Relaxed structures: P6/mmm YGa2(0001) on P63mc AlN(0001)A

7 cells of YGa2(0001) on 12 of AlN(0001)A, with [1-540] along [1-100]; the film is strained by −2.5% and −2.5% in the plane and +2.6% along its normal. The learned potential PET-MAD placed the film on the substrate, for up to three pairs of terminations. DFT then relaxed up to 6 Å on each side of the interface, with the rest of the substrate held and the rest of the film rigid, and the same atoms of each slab alone.

The interface (108 Al, 42 Ga, 108 N and 21 Y atoms), relaxed in r2SCAN+rVV10:
279
Lattice="0 10.7442 0 -9.3047 -5.3721 0 0 0 48" pbc="T T F"
Al -7.755 2.684 7.361
Al -1.551 2.684 7.361
Al -4.653 8.056 7.361
N -6.095 -1.857 8.205
N -3.212 -1.855 8.205
N -7.754 1.018 8.202
N -1.551 1.018 8.202
N -9.197 3.516 8.205
N -6.314 3.517 8.205
N -2.994 3.516 8.205
N -0.111 3.517 8.205
N -4.653 6.39 8.202
N -7.756 -4.479 8.447
N -4.655 0.893 8.447
N -1.553 6.265 8.447
Al -7.756 -0.898 8.604
Al -4.654 4.474 8.604
Al -1.552 9.846 8.604
Al -9.22 -3.633 8.963
Al -4.654 -0.797 8.962
Al -6.118 1.739 8.963
Al -3.188 1.738 8.962
Al -7.755 4.575 8.962
Al -1.552 4.575 8.962
Al -6.289 7.11 8.962
Al -3.017 7.111 8.963
Al -0.086 7.11 8.962
N -7.756 -0.897 10.62
N -1.553 -0.897 10.62
N -4.654 4.475 10.62
N -4.654 -0.908 10.826
N -9.296 1.794 10.826
N -6.213 1.795 10.826
N -3.093 1.794 10.826
N -0.009 1.795 10.826
N -7.755 4.465 10.826
N -1.552 4.465 10.826
N -6.194 7.166 10.826
N -3.111 7.167 10.826
Al -9.294 -1.783 11.362
Al -6.216 -1.786 11.36
Al -3.091 -1.784 11.362
Al -7.755 0.88 11.362
Al -4.653 0.893 11.38
Al -1.552 0.88 11.362
Al -6.193 3.589 11.362
Al -3.115 3.586 11.36
Al -7.754 6.265 11.38
Al -4.653 6.252 11.362
Al -1.551 6.265 11.38
Al -0.013 8.958 11.36
N -7.754 -4.477 13.256
N -6.203 -1.791 13.256
N -3.102 -1.791 13.256
N -7.754 0.895 13.256
N -4.652 0.895 13.256
N -1.551 0.895 13.256
N -6.203 3.581 13.256
N -3.102 3.581 13.256
N 0 3.581 13.256
N -4.652 6.267 13.256
N -1.551 6.267 13.256
N 0 8.954 13.256
Al -6.203 -3.581 13.845
Al -7.754 -0.895 13.845
Al -4.652 -0.895 13.845
Al -1.551 -0.895 13.845
Al -6.203 1.791 13.845
Al -3.102 1.791 13.845
Al 0 1.791 13.845
Al -7.754 4.477 13.845
Al -4.652 4.477 13.845
Al -1.551 4.477 13.845
Al -3.102 7.163 13.845
Al 0 7.163 13.845
N -6.203 -3.581 15.742
N -7.754 -0.895 15.742
N -4.652 -0.895 15.742
N -1.551 -0.895 15.742
N -6.203 1.791 15.742
N -3.102 1.791 15.742
N 0 1.791 15.742
N -7.754 4.477 15.742
N -4.652 4.477 15.742
N -1.551 4.477 15.742
N -3.102 7.163 15.742
N 0 7.163 15.742
Al -7.754 -4.477 16.331
Al -6.203 -1.791 16.331
Al -3.102 -1.791 16.331
Al -7.754 0.895 16.331
Al -4.652 0.895 16.331
Al -1.551 0.895 16.331
Al -6.203 3.581 16.331
Al -3.102 3.581 16.331
Al 0 3.581 16.331
Al -4.652 6.267 16.331
Al -1.551 6.267 16.331
Al 0 8.954 16.331
N -7.754 -4.477 18.228
N -6.203 -1.791 18.228
N -3.102 -1.791 18.228
N -7.754 0.895 18.228
N -4.652 0.895 18.228
N -1.551 0.895 18.228
N -6.203 3.581 18.228
N -3.102 3.581 18.228
N 0 3.581 18.228
N -4.652 6.267 18.228
N -1.551 6.267 18.228
N 0 8.954 18.228
Al -6.203 -3.581 18.816
Al -7.754 -0.895 18.816
Al -4.652 -0.895 18.816
Al -1.551 -0.895 18.816
Al -6.203 1.791 18.816
Al -3.102 1.791 18.816
Al 0 1.791 18.816
Al -7.754 4.477 18.816
Al -4.652 4.477 18.816
Al -1.551 4.477 18.816
Al -3.102 7.163 18.816
Al 0 7.163 18.816
N -6.203 -3.581 20.714
N -7.754 -0.895 20.714
N -4.652 -0.895 20.714
N -1.551 -0.895 20.714
N -6.203 1.791 20.714
N -3.102 1.791 20.714
N 0 1.791 20.714
N -7.754 4.477 20.714
N -4.652 4.477 20.714
N -1.551 4.477 20.714
N -3.102 7.163 20.714
N 0 7.163 20.714
Al -7.754 -4.477 21.302
Al -6.203 -1.791 21.302
Al -3.102 -1.791 21.302
Al -7.754 0.895 21.302
Al -4.652 0.895 21.302
Al -1.551 0.895 21.302
Al -6.203 3.581 21.302
Al -3.102 3.581 21.302
Al 0 3.581 21.302
Al -4.652 6.267 21.302
Al -1.551 6.267 21.302
Al 0 8.954 21.302
N -7.754 -4.477 23.2
N -6.203 -1.791 23.2
N -3.102 -1.791 23.2
N -7.754 0.895 23.2
N -4.652 0.895 23.2
N -1.551 0.895 23.2
N -6.203 3.581 23.2
N -3.102 3.581 23.2
N 0 3.581 23.2
N -4.652 6.267 23.2
N -1.551 6.267 23.2
N 0 8.954 23.2
Al -9.302 -3.594 23.784
Al -6.207 -3.579 23.798
Al -7.74 -0.888 23.784
Al -4.65 -0.9 23.802
Al -1.555 -0.897 23.801
Al -9.278 1.807 23.76
Al -6.205 1.792 23.802
Al -3.101 1.782 23.786
Al -7.753 4.479 23.796
Al -4.663 4.478 23.776
Al -1.55 4.453 23.786
Al -3.129 7.179 23.759
N -9.268 1.827 25.645
N -3.151 7.18 25.639
N -9.292 -3.605 25.679
N -6.216 -3.577 25.696
N -7.715 -0.879 25.676
N -4.637 -0.903 25.702
N -1.563 -0.893 25.698
N -6.21 1.79 25.702
N -3.102 1.78 25.68
N -7.758 4.49 25.693
N -4.684 4.474 25.659
N -1.537 4.433 25.764
Al -1.555 6.338 26.015
Al -9.176 -1.847 26.246
Al -6.183 -1.787 26.32
Al -7.753 0.894 26.327
Al -4.655 0.886 26.263
Al -1.547 0.89 26.32
Al -3.213 3.541 26.264
Al -6.22 3.587 26.31
Al -4.682 6.247 26.288
Al -7.747 6.263 26.295
Al -3.093 8.953 26.341
Al -0.006 8.991 26.297
N -1.56 6.278 27.848
Al -1.516 4.498 27.907
N -4.637 0.909 28.136
N -7.757 -4.453 28.224
N -9.289 -1.779 28.163
N -6.139 -1.818 28.191
N -7.822 0.964 28.237
N -1.528 0.995 28.185
N -9.29 3.6 28.19
N -6.275 3.574 28.174
N -3.068 3.637 28.177
N -4.687 6.259 28.169
N -3.11 8.851 28.253
Al -0.148 7.169 28.528
Al -3.055 7.012 28.556
Al -4.608 -0.889 28.785
Al -6.211 1.79 28.754
Al -3.095 1.858 28.764
Al -0.002 1.853 28.798
Al -7.773 4.479 28.763
Al -6.169 7.171 28.765
Y -7.647 -0.92 29.565
Y -1.531 -0.776 29.555
Y -4.787 4.446 29.596
Y -1.926 3.955 30.922
Y -8.251 1.914 31.114
Y -3.55 8.076 31.147
Y -4.576 0.974 31.187
Ga -9.201 -3.265 31.634
Ga -7.831 4.615 31.714
Ga -6.113 7.06 31.771
Ga -8.993 -0.717 32.611
Ga -0.843 8.798 32.644
Ga -3.832 5.712 32.658
Ga -4.102 3.344 32.879
Ga -1.442 6.398 32.934
Ga -2.732 -0.486 32.974
Ga -6.781 0.204 32.982
Ga -2.099 1.887 33.067
Ga -6.441 2.676 33.163
Ga -5.005 -1.431 33.274
Ga -7.812 -4.335 33.353
Y -7.263 -2.043 35.016
Y -4.512 1.068 34.999
Y -8.595 1.724 35.02
Y -1.914 4.161 35.004
Y -5.856 4.922 34.967
Y -3.113 7.917 35.018
Y -0.607 0.215 35.064
Ga -7.654 -4.343 37.12
Ga -4.996 -1.273 37.12
Ga -8.983 -0.506 37.12
Ga -2.78 -0.506 37.102
Ga -6.768 0.261 37.102
Ga -2.337 1.796 37.12
Ga -6.325 2.564 37.12
Ga -0.122 2.563 37.102
Ga -4.11 3.331 37.102
Ga -8.097 4.098 37.102
Ga -3.666 5.634 37.12
Ga -1.451 6.401 37.102
Ga -5.439 7.168 37.102
Ga -1.008 8.703 37.12
Y -7.21 -2.043 39.192
Y -0.564 0.259 39.192
Y -4.551 1.027 39.192
Y -8.539 1.794 39.192
Y -1.893 4.097 39.192
Y -5.881 4.864 39.192
Y -3.222 7.934 39.192
Ga -7.658 -4.346 41.101
Ga -4.999 -1.277 41.101
Ga -8.987 -0.509 41.101
Ga -2.783 -0.51 41.093
Ga -6.771 0.258 41.093
Ga -2.341 1.793 41.101
Ga -6.328 2.56 41.101
Ga -0.125 2.56 41.093
Ga -4.112 3.328 41.093
Ga -8.1 4.095 41.093
Ga -3.67 5.63 41.101
Ga -1.454 6.397 41.093
Ga -5.442 7.165 41.093
Ga -1.011 8.7 41.101

The strained slab of P6/mmm YGa2(0001) alone (42 Ga and 21 Y atoms), relaxed in r2SCAN+rVV10:
63
Lattice="0 10.7442 0 -9.3047 -5.3721 0 0 0 24" pbc="T T F"
Y -7.307 -2.172 6.887
Y -0.66 0.132 6.887
Y -4.648 0.899 6.887
Y -8.636 1.667 6.887
Y -1.99 3.969 6.887
Y -5.978 4.737 6.887
Y -3.319 7.805 6.887
Ga -2.875 -0.635 8.728
Ga -6.863 0.132 8.727
Ga -0.217 2.435 8.729
Ga -4.204 3.202 8.728
Ga -8.192 3.969 8.73
Ga -1.546 6.272 8.73
Ga -5.534 7.039 8.73
Ga -7.752 -4.473 9.048
Ga -5.094 -1.403 9.048
Ga -6.423 2.434 9.048
Ga -3.765 5.503 9.05
Ga -1.107 8.573 9.05
Ga -9.081 -0.636 9.05
Ga -2.436 1.666 9.052
Y -7.304 -2.167 11.004
Y -0.657 0.134 11.004
Y -4.649 0.901 11.004
Y -8.633 1.67 11.004
Y -1.988 3.972 11.004
Y -5.977 4.739 11.004
Y -3.319 7.81 11.004
Ga -7.747 -4.47 13.097
Ga -5.088 -1.4 13.097
Ga -9.076 -0.633 13.097
Ga -2.873 -0.633 13.08
Ga -6.861 0.134 13.08
Ga -2.43 1.67 13.097
Ga -6.418 2.437 13.097
Ga -0.215 2.437 13.08
Ga -4.202 3.204 13.08
Ga -8.19 3.972 13.08
Ga -3.759 5.507 13.097
Ga -1.544 6.274 13.08
Ga -5.532 7.042 13.08
Ga -1.101 8.577 13.097
Y -7.303 -2.17 15.169
Y -0.656 0.133 15.169
Y -4.644 0.9 15.169
Y -8.632 1.668 15.169
Y -1.986 3.97 15.169
Y -5.973 4.737 15.169
Y -3.315 7.807 15.169
Ga -7.75 -4.473 17.078
Ga -5.092 -1.403 17.078
Ga -9.08 -0.636 17.078
Ga -2.876 -0.636 17.07
Ga -6.864 0.131 17.07
Ga -2.433 1.666 17.078
Ga -6.421 2.434 17.078
Ga -0.218 2.433 17.07
Ga -4.205 3.201 17.07
Ga -8.193 3.968 17.07
Ga -3.763 5.503 17.078
Ga -1.547 6.271 17.07
Ga -5.535 7.038 17.07
Ga -1.104 8.573 17.078

The interface (108 Al, 42 Ga, 108 N and 21 Y atoms), relaxed in r2SCAN+rVV10:
279
Lattice="0 10.7442 0 -9.3047 -5.3721 0 0 0 48" pbc="T T F"
N -6.183 -1.778 7.275
N -3.127 -1.78 7.278
N -4.653 0.866 7.278
N -9.284 3.594 7.275
N -6.229 3.592 7.278
N -3.081 3.594 7.275
N -0.026 3.592 7.278
N -7.755 6.238 7.278
N -1.552 6.238 7.278
Al -4.654 -0.897 7.725
Al -7.755 4.475 7.725
Al -1.552 4.475 7.725
Al -9.092 -3.46 7.811
Al -6.42 -3.458 7.81
Al -7.756 -1.145 7.81
Al -5.99 1.912 7.811
Al -3.318 1.915 7.81
Al -4.655 4.227 7.81
Al -2.889 7.284 7.811
Al -0.216 7.287 7.81
Al -1.553 9.599 7.81
N -7.755 -0.871 9.664
N -4.653 -0.896 9.694
N -1.552 -0.871 9.664
N -9.283 1.777 9.664
N -6.226 1.776 9.665
N -3.08 1.777 9.664
N -0.023 1.777 9.665
N -7.754 4.476 9.694
N -4.653 4.501 9.664
N -1.551 4.476 9.694
N -6.181 7.149 9.664
N -3.125 7.149 9.665
Al -6.179 -1.777 10.239
Al -3.127 -1.778 10.239
Al -4.653 0.866 10.239
Al -9.281 3.595 10.239
Al -6.229 3.595 10.239
Al -3.078 3.595 10.239
Al -0.026 3.595 10.239
Al -7.755 6.238 10.239
Al -1.552 6.238 10.239
Al -7.755 0.894 10.265
Al -1.552 0.894 10.265
Al -4.653 6.266 10.265
N -7.754 -4.477 12.136
N -6.203 -1.791 12.136
N -3.102 -1.791 12.136
N -7.754 0.895 12.136
N -4.652 0.895 12.136
N -1.551 0.895 12.136
N -6.203 3.581 12.136
N -3.102 3.581 12.136
N 0 3.581 12.136
N -4.652 6.267 12.136
N -1.551 6.267 12.136
N 0 8.954 12.136
Al -6.203 -3.581 12.725
Al -7.754 -0.895 12.725
Al -4.652 -0.895 12.725
Al -1.551 -0.895 12.725
Al -6.203 1.791 12.725
Al -3.102 1.791 12.725
Al 0 1.791 12.725
Al -7.754 4.477 12.725
Al -4.652 4.477 12.725
Al -1.551 4.477 12.725
Al -3.102 7.163 12.725
Al 0 7.163 12.725
N -6.203 -3.581 14.622
N -7.754 -0.895 14.622
N -4.652 -0.895 14.622
N -1.551 -0.895 14.622
N -6.203 1.791 14.622
N -3.102 1.791 14.622
N 0 1.791 14.622
N -7.754 4.477 14.622
N -4.652 4.477 14.622
N -1.551 4.477 14.622
N -3.102 7.163 14.622
N 0 7.163 14.622
Al -7.754 -4.477 15.211
Al -6.203 -1.791 15.211
Al -3.102 -1.791 15.211
Al -7.754 0.895 15.211
Al -4.652 0.895 15.211
Al -1.551 0.895 15.211
Al -6.203 3.581 15.211
Al -3.102 3.581 15.211
Al 0 3.581 15.211
Al -4.652 6.267 15.211
Al -1.551 6.267 15.211
Al 0 8.954 15.211
N -7.754 -4.477 17.108
N -6.203 -1.791 17.108
N -3.102 -1.791 17.108
N -7.754 0.895 17.108
N -4.652 0.895 17.108
N -1.551 0.895 17.108
N -6.203 3.581 17.108
N -3.102 3.581 17.108
N 0 3.581 17.108
N -4.652 6.267 17.108
N -1.551 6.267 17.108
N 0 8.954 17.108
Al -6.203 -3.581 17.697
Al -7.754 -0.895 17.697
Al -4.652 -0.895 17.697
Al -1.551 -0.895 17.697
Al -6.203 1.791 17.697
Al -3.102 1.791 17.697
Al 0 1.791 17.697
Al -7.754 4.477 17.697
Al -4.652 4.477 17.697
Al -1.551 4.477 17.697
Al -3.102 7.163 17.697
Al 0 7.163 17.697
N -6.203 -3.581 19.594
N -7.754 -0.895 19.594
N -4.652 -0.895 19.594
N -1.551 -0.895 19.594
N -6.203 1.791 19.594
N -3.102 1.791 19.594
N 0 1.791 19.594
N -7.754 4.477 19.594
N -4.652 4.477 19.594
N -1.551 4.477 19.594
N -3.102 7.163 19.594
N 0 7.163 19.594
Al -7.754 -4.477 20.183
Al -6.203 -1.791 20.183
Al -3.102 -1.791 20.183
Al -7.754 0.895 20.183
Al -4.652 0.895 20.183
Al -1.551 0.895 20.183
Al -6.203 3.581 20.183
Al -3.102 3.581 20.183
Al 0 3.581 20.183
Al -4.652 6.267 20.183
Al -1.551 6.267 20.183
Al 0 8.954 20.183
N -7.754 -4.477 22.08
N -6.203 -1.791 22.08
N -3.102 -1.791 22.08
N -7.754 0.895 22.08
N -4.652 0.895 22.08
N -1.551 0.895 22.08
N -6.203 3.581 22.08
N -3.102 3.581 22.08
N 0 3.581 22.08
N -4.652 6.267 22.08
N -1.551 6.267 22.08
N 0 8.954 22.08
Al -6.203 -3.581 22.669
Al -7.754 -0.895 22.669
Al -4.652 -0.895 22.669
Al -1.551 -0.895 22.669
Al -6.203 1.791 22.669
Al -3.102 1.791 22.669
Al 0 1.791 22.669
Al -7.754 4.477 22.669
Al -4.652 4.477 22.669
Al -1.551 4.477 22.669
Al -3.102 7.163 22.669
Al 0 7.163 22.669
N -4.651 -0.927 24.547
N -6.201 1.794 24.528
N -3.088 1.801 24.549
N -4.649 4.479 24.545
N -7.74 -0.906 24.588
N -1.572 -0.871 24.592
N -9.298 1.794 24.581
N -0.016 1.799 24.629
N -7.795 4.495 24.553
N -1.509 4.493 24.561
N -6.21 7.128 24.594
N -3.108 7.146 24.585
Al -4.642 0.879 25.04
Al -6.23 3.602 25.048
Al -7.732 0.895 25.128
Al -3.07 3.608 25.088
Al -7.773 -4.481 25.217
Al -9.29 -1.779 25.223
Al -6.191 -1.828 25.155
Al -1.577 0.914 25.236
Al -4.652 6.243 25.211
Al -1.549 6.271 25.179
Al -3.102 8.934 25.172
Al -0.03 8.964 25.156
N -4.645 0.866 26.883
N -6.278 3.61 26.891
N -3.038 3.652 26.939
N -7.652 0.925 27.042
N -6.15 -1.856 27.06
N -1.524 6.293 27.091
N -3.12 8.918 27.075
N -0.069 8.95 27.064
N -7.811 -4.509 27.159
N -9.245 -1.746 27.177
N -1.662 0.965 27.229
N -4.652 6.164 27.153
Al -6.062 1.877 27.489
Al -4.639 -0.848 27.561
Al -9.227 1.77 27.591
Al -3.31 1.942 27.599
Al -4.689 4.281 27.568
Al -7.617 -0.856 27.686
Al -7.789 4.394 27.658
Al -1.55 4.511 27.739
Al -1.62 -0.885 27.775
Al -0.035 1.818 27.807
Al -6.209 7.091 27.791
Al -3.11 7.133 27.764
N -4.668 2.704 28.917
N -3.147 7.162 29.646
N -0.077 1.828 29.674
Y -9.07 -1.486 30.448
Y -2.029 1.099 30.435
Y -4.785 -2.251 30.486
Y -6.068 2 30.54
Y -3.545 5.109 30.513
Y -7.774 5.92 30.491
Y -1.24 7.939 30.524
Ga -4.48 0.295 32.4
Ga -8.498 1.073 32.367
Ga -1.855 3.373 32.532
Ga -7.185 -2.733 32.595
Ga -5.822 4.166 32.573
Ga -0.505 10.304 32.596
Ga -2.725 -1.224 32.748
Ga -6.709 -0.434 32.743
Ga -8.048 3.373 32.703
Ga -5.398 6.469 32.69
Ga -4.057 2.6 32.833
Ga -1.391 5.68 32.772
Ga -0.086 1.857 33.045
Ga -3.178 7.214 32.967
Y -8.924 -1.169 34.749
Y -4.974 -1.963 34.77
Y -2.319 1.053 34.772
Y -6.292 1.851 34.755
Y -3.62 4.891 34.778
Y -7.571 5.657 34.757
Y -0.924 8.004 34.77
Ga -7.162 -2.754 36.858
Ga -2.731 -1.219 36.876
Ga -6.718 -0.451 36.876
Ga -4.503 0.316 36.858
Ga -8.491 1.083 36.858
Ga -0.072 1.851 36.876
Ga -4.06 2.618 36.876
Ga -8.048 3.386 36.876
Ga -1.845 3.385 36.858
Ga -5.833 4.153 36.858
Ga -1.402 5.688 36.876
Ga -5.389 6.455 36.876
Ga -3.174 7.223 36.858
Ga -0.516 10.292 36.858
Y -4.945 -1.988 38.948
Y -8.933 -1.221 38.948
Y -2.287 1.081 38.948
Y -6.274 1.849 38.948
Y -3.616 4.918 38.948
Y -7.604 5.686 38.948
Y -0.958 7.988 38.948
Ga -7.165 -2.757 40.849
Ga -4.506 0.312 40.849
Ga -8.494 1.08 40.849
Ga -1.848 3.382 40.849
Ga -5.836 4.15 40.849
Ga -3.177 7.219 40.849
Ga -0.519 10.289 40.849
Ga -2.735 -1.222 40.857
Ga -6.722 -0.455 40.857
Ga -0.076 1.847 40.857
Ga -4.064 2.615 40.857
Ga -8.052 3.382 40.857
Ga -1.405 5.685 40.857
Ga -5.393 6.452 40.857

The interface (108 Al, 42 Ga, 108 N and 21 Y atoms), relaxed in r2SCAN+rVV10:
279
Lattice="0 10.7442 0 -9.3047 -5.3721 0 0 0 48" pbc="T T F"
N -6.183 -1.778 7.273
N -3.127 -1.78 7.276
N -4.653 0.866 7.276
N -9.284 3.594 7.273
N -6.229 3.592 7.276
N -3.081 3.594 7.273
N -0.026 3.592 7.276
N -7.755 6.238 7.276
N -1.552 6.238 7.276
Al -4.654 -0.897 7.723
Al -7.755 4.475 7.723
Al -1.552 4.475 7.723
Al -9.092 -3.46 7.809
Al -6.42 -3.458 7.808
Al -7.756 -1.145 7.808
Al -5.99 1.912 7.809
Al -3.318 1.915 7.808
Al -4.655 4.227 7.808
Al -2.889 7.284 7.809
Al -0.216 7.287 7.808
Al -1.553 9.599 7.808
N -7.755 -0.871 9.662
N -4.653 -0.896 9.691
N -1.552 -0.871 9.662
N -9.283 1.777 9.662
N -6.226 1.776 9.664
N -3.08 1.777 9.662
N -0.023 1.777 9.664
N -7.754 4.476 9.691
N -4.653 4.501 9.662
N -1.551 4.476 9.691
N -6.181 7.149 9.662
N -3.125 7.149 9.664
Al -6.179 -1.777 10.238
Al -3.127 -1.778 10.237
Al -4.653 0.866 10.238
Al -9.281 3.595 10.238
Al -6.229 3.595 10.237
Al -3.078 3.595 10.238
Al -0.026 3.595 10.237
Al -7.755 6.238 10.238
Al -1.552 6.238 10.238
Al -7.755 0.894 10.263
Al -1.552 0.894 10.263
Al -4.653 6.266 10.263
N -7.754 -4.477 12.134
N -6.203 -1.791 12.134
N -3.102 -1.791 12.134
N -7.754 0.895 12.134
N -4.652 0.895 12.134
N -1.551 0.895 12.134
N -6.203 3.581 12.134
N -3.102 3.581 12.134
N 0 3.581 12.134
N -4.652 6.267 12.134
N -1.551 6.267 12.134
N 0 8.954 12.134
Al -6.203 -3.581 12.723
Al -7.754 -0.895 12.723
Al -4.652 -0.895 12.723
Al -1.551 -0.895 12.723
Al -6.203 1.791 12.723
Al -3.102 1.791 12.723
Al 0 1.791 12.723
Al -7.754 4.477 12.723
Al -4.652 4.477 12.723
Al -1.551 4.477 12.723
Al -3.102 7.163 12.723
Al 0 7.163 12.723
N -6.203 -3.581 14.62
N -7.754 -0.895 14.62
N -4.652 -0.895 14.62
N -1.551 -0.895 14.62
N -6.203 1.791 14.62
N -3.102 1.791 14.62
N 0 1.791 14.62
N -7.754 4.477 14.62
N -4.652 4.477 14.62
N -1.551 4.477 14.62
N -3.102 7.163 14.62
N 0 7.163 14.62
Al -7.754 -4.477 15.209
Al -6.203 -1.791 15.209
Al -3.102 -1.791 15.209
Al -7.754 0.895 15.209
Al -4.652 0.895 15.209
Al -1.551 0.895 15.209
Al -6.203 3.581 15.209
Al -3.102 3.581 15.209
Al 0 3.581 15.209
Al -4.652 6.267 15.209
Al -1.551 6.267 15.209
Al 0 8.954 15.209
N -7.754 -4.477 17.106
N -6.203 -1.791 17.106
N -3.102 -1.791 17.106
N -7.754 0.895 17.106
N -4.652 0.895 17.106
N -1.551 0.895 17.106
N -6.203 3.581 17.106
N -3.102 3.581 17.106
N 0 3.581 17.106
N -4.652 6.267 17.106
N -1.551 6.267 17.106
N 0 8.954 17.106
Al -6.203 -3.581 17.695
Al -7.754 -0.895 17.695
Al -4.652 -0.895 17.695
Al -1.551 -0.895 17.695
Al -6.203 1.791 17.695
Al -3.102 1.791 17.695
Al 0 1.791 17.695
Al -7.754 4.477 17.695
Al -4.652 4.477 17.695
Al -1.551 4.477 17.695
Al -3.102 7.163 17.695
Al 0 7.163 17.695
N -6.203 -3.581 19.592
N -7.754 -0.895 19.592
N -4.652 -0.895 19.592
N -1.551 -0.895 19.592
N -6.203 1.791 19.592
N -3.102 1.791 19.592
N 0 1.791 19.592
N -7.754 4.477 19.592
N -4.652 4.477 19.592
N -1.551 4.477 19.592
N -3.102 7.163 19.592
N 0 7.163 19.592
Al -7.754 -4.477 20.181
Al -6.203 -1.791 20.181
Al -3.102 -1.791 20.181
Al -7.754 0.895 20.181
Al -4.652 0.895 20.181
Al -1.551 0.895 20.181
Al -6.203 3.581 20.181
Al -3.102 3.581 20.181
Al 0 3.581 20.181
Al -4.652 6.267 20.181
Al -1.551 6.267 20.181
Al 0 8.954 20.181
N -7.754 -4.477 22.078
N -6.203 -1.791 22.078
N -3.102 -1.791 22.078
N -7.754 0.895 22.078
N -4.652 0.895 22.078
N -1.551 0.895 22.078
N -6.203 3.581 22.078
N -3.102 3.581 22.078
N 0 3.581 22.078
N -4.652 6.267 22.078
N -1.551 6.267 22.078
N 0 8.954 22.078
Al -6.203 -3.581 22.666
Al -7.754 -0.895 22.666
Al -4.652 -0.895 22.666
Al -1.551 -0.895 22.666
Al -6.203 1.791 22.666
Al -3.102 1.791 22.666
Al 0 1.791 22.666
Al -7.754 4.477 22.666
Al -4.652 4.477 22.666
Al -1.551 4.477 22.666
Al -3.102 7.163 22.666
Al 0 7.163 22.666
N -6.195 -3.575 24.577
N -7.751 -0.896 24.569
N -4.658 -0.888 24.591
N -6.2 1.791 24.57
N -3.106 1.781 24.57
N -0.006 1.78 24.561
N -7.756 4.473 24.568
N -4.646 4.483 24.554
N -1.531 4.489 24.558
N -3.106 7.168 24.573
N -0.004 7.171 24.567
N -1.558 9.843 24.576
Al -9.294 -1.805 25.131
Al -7.758 0.902 25.145
Al -6.193 3.586 25.134
Al -3.087 3.584 25.086
Al -7.749 6.269 25.131
Al -1.554 6.284 25.142
Al -6.207 -1.783 25.179
Al -3.11 -1.79 25.183
Al -4.661 0.899 25.189
Al -1.556 0.884 25.161
Al -4.646 6.265 25.165
Al -0.008 8.956 25.162
N -9.298 -1.833 27.038
N -7.773 0.914 27.03
N -6.17 3.613 27.021
N -3.036 3.595 26.961
N -7.743 6.269 27.017
N -6.235 -1.778 27.106
N -3.123 -1.8 27.088
N -4.672 0.925 27.128
N -1.565 0.881 27.069
N -4.643 6.24 27.082
N -1.556 6.28 27.061
N -0.006 8.956 27.087
Al -1.504 4.485 27.512
Al -3.095 1.823 27.636
Al -4.593 4.43 27.623
Al -7.729 4.49 27.6
Al -6.195 7.153 27.636
Al -9.297 -3.624 27.661
Al -7.798 -0.858 27.666
Al -4.666 -0.885 27.732
Al -1.582 -0.903 27.723
Al -6.253 1.85 27.679
Al -3.113 7.162 27.721
Al -0.003 7.157 27.684
N -6.74 2.131 29.44
N -9.188 -3.855 29.489
N -3.143 7.045 29.571
Ga -3.56 3.284 29.834
Ga -8.872 -0.407 30.01
Ga -7.598 3.87 30.122
Ga -7.353 6.282 30.076
Ga -5.142 7.384 30.24
Ga -4.772 -0.986 30.311
Ga -2.474 -0.454 30.321
Ga -1.76 1.808 30.352
Ga -1.279 6.606 30.356
Ga -0.628 8.868 30.384
Ga -6.683 0.446 30.452
Ga -3.542 5.499 30.649
Ga -5.633 2.719 30.94
Ga -8.913 -2.597 30.955
Y -2.993 8.045 32.329
Y -1.587 4.21 32.418
Y -6.744 -1.821 32.536
Y -0.202 0.333 32.477
Y -4.059 1.035 32.51
Y -8.307 1.924 32.457
Y -5.672 5.096 32.562
Ga -8.653 -0.368 34.47
Ga -5.994 2.694 34.459
Ga -3.783 3.451 34.53
Ga -3.336 5.761 34.467
Ga -0.682 8.814 34.454
Ga -7.336 -4.205 34.601
Ga -9.085 -2.661 34.582
Ga -4.646 -1.141 34.558
Ga -2.424 -0.382 34.599
Ga -6.435 0.399 34.635
Ga -1.988 1.93 34.588
Ga -7.774 4.222 34.64
Ga -1.129 6.524 34.618
Ga -5.104 7.299 34.614
Y -6.876 -1.91 36.642
Y -0.23 0.392 36.642
Y -4.218 1.16 36.642
Y -8.206 1.927 36.642
Y -1.559 4.229 36.642
Y -5.547 4.997 36.642
Y -2.889 8.067 36.642
Ga -7.321 -4.212 38.741
Ga -9.093 -2.677 38.733
Ga -4.662 -1.142 38.741
Ga -8.65 -0.374 38.741
Ga -2.447 -0.375 38.733
Ga -6.434 0.392 38.733
Ga -2.004 1.928 38.741
Ga -5.991 2.695 38.741
Ga -3.776 3.462 38.733
Ga -7.764 4.23 38.733
Ga -3.333 5.765 38.741
Ga -1.117 6.532 38.733
Ga -5.105 7.3 38.733
Ga -0.674 8.835 38.741
Y -6.882 -1.909 40.717
Y -0.236 0.393 40.717
Y -4.223 1.161 40.717
Y -8.211 1.928 40.717
Y -1.565 4.23 40.717
Y -5.553 4.998 40.717
Y -2.894 8.067 40.717
